Relaxed surfaces of CaCuRh (Pnma)

Miller indices refer to the conventional cell with roughly a = 7.0 Å, b = 4.3 Å, c = 7.3 Å. A slab's termination, or an adsorbate's site, needn't be the most stable one. Unless it was free, the lattice is the bulk crystal's, which may come from another functional.

A (101) slab with O added as an adsorbate (Ca16Cu16ORh16), relaxed in RPBE with the first 24 atoms held:
49
Lattice="8.7601 0 0 0 10.3175 0 0 0 23.332" pbc="T T F"
Ca 1.095 1.759 6.237
Ca 5.475 1.759 6.237
Ca 3.285 6.713 6.203
Ca 7.665 6.713 6.203
Cu 3.285 9.701 6.305
Cu 7.665 9.701 6.305
Rh 1.095 4.831 7.154
Rh 5.475 4.831 7.154
Cu 3.285 3.559 7.265
Cu 7.665 3.559 7.265
Rh 1.095 9.398 7.399
Rh 5.475 9.398 7.399
Rh 3.285 1.122 8.224
Rh 7.665 1.122 8.224
Cu 1.095 7.01 8.345
Cu 5.475 7.01 8.345
Rh 3.285 5.638 8.901
Rh 7.665 5.638 8.901
Cu 1.095 0.448 9.536
Cu 5.475 0.448 9.536
Ca 1.095 3.452 9.459
Ca 5.475 3.452 9.459
Ca 3.285 8.715 9.462
Ca 7.665 8.715 9.462
Cu 7.665 4.55 11.14
Ca 7.665 1.589 11.351
Ca 1.165 6.605 11.389
Ca 5.405 6.605 11.389
Ca 3.285 1.377 11.459
Cu 3.285 4.504 11.573
Rh 0.9 9.605 11.866
Rh 5.67 9.605 11.866
Cu 3.285 8.822 12.452
Rh 0.942 3.778 12.584
Rh 5.628 3.778 12.584
Cu 7.665 8.061 12.702
Rh 7.665 5.599 13.359
Cu 1.089 1.383 13.504
Cu 5.481 1.383 13.504
Rh 3.285 6.372 13.471
Rh 7.665 0.075 13.601
Rh 3.285 0.636 14.328
Cu 1.126 5.635 14.391
Cu 5.444 5.635 14.391
Ca 3.285 3.529 14.568
Ca 7.665 3.043 14.695
Ca 1.371 8.647 14.837
Ca 5.199 8.647 14.837
O 3.285 9.421 15.602

A (101) slab with CO added as an adsorbate (CCa16Cu16ORh16), relaxed in RPBE with the first 24 atoms held:
50
Lattice="8.7601 0 0 0 10.3175 0 0 0 23.332" pbc="T T F"
Ca 1.095 1.759 6.237
Ca 5.475 1.759 6.237
Ca 3.285 6.713 6.203
Ca 7.665 6.713 6.203
Cu 3.285 9.701 6.305
Cu 7.665 9.701 6.305
Rh 1.095 4.831 7.154
Rh 5.475 4.831 7.154
Cu 3.285 3.559 7.265
Cu 7.665 3.559 7.265
Rh 1.095 9.398 7.399
Rh 5.475 9.398 7.399
Rh 3.285 1.122 8.224
Rh 7.665 1.122 8.224
Cu 1.095 7.01 8.345
Cu 5.475 7.01 8.345
Rh 3.285 5.638 8.901
Rh 7.665 5.638 8.901
Cu 1.095 0.448 9.536
Cu 5.475 0.448 9.536
Ca 1.095 3.452 9.459
Ca 5.475 3.452 9.459
Ca 3.285 8.715 9.462
Ca 7.665 8.715 9.462
Cu 7.665 4.568 11.163
Ca 7.665 1.566 11.353
Ca 1.234 6.522 11.402
Ca 5.335 6.522 11.402
Ca 3.285 1.413 11.451
Cu 3.285 4.431 11.851
Rh 0.977 9.588 11.856
Rh 5.592 9.588 11.857
Cu 7.665 8.004 12.519
Cu 3.284 8.761 12.482
Rh 0.895 3.651 12.603
Rh 5.675 3.651 12.602
Rh 7.665 5.613 13.402
Cu 1.083 1.282 13.545
Cu 5.487 1.282 13.546
Rh 7.665 10.268 13.537
Rh 3.285 6.545 13.647
Cu 1.188 5.484 14.348
Cu 5.382 5.484 14.348
Rh 3.285 0.212 14.426
Ca 3.285 3.293 14.586
Ca 7.665 3.002 14.718
Ca 1.094 8.508 14.692
Ca 5.476 8.508 14.693
C 3.28 0.586 16.207
O 3.276 0.827 17.369
